Relaxed crystal structures

Ca3VN3 (Cmcm), relaxed in r2SCANh:
{"group": "Cmcm", "cell": {"a": 8.479, "b": 10.31, "c": 5.047}, "sites": [["Ca", "4c", 0, 0.1081, 0.25], ["Ca", "8g", 0.2141, 0.3847, 0.25], ["V", "4c", 0, 0.6974, 0.25], ["N", "4c", 0, 0.8728, 0.25], ["N", "8g", 0.1926, 0.6244, 0.25]]}

Ba3MoN3 (R-3), relaxed in r2SCAN:
{"group": "R-3", "cell": {"a": 10.162, "c": 10.807}, "sites": [["Ba", "18f", 0.0514, 0.2791, 0.1649], ["Mo", "6c", 0, 0, 0.3728], ["N", "18f", 0.0383, 0.1906, 0.685]]}
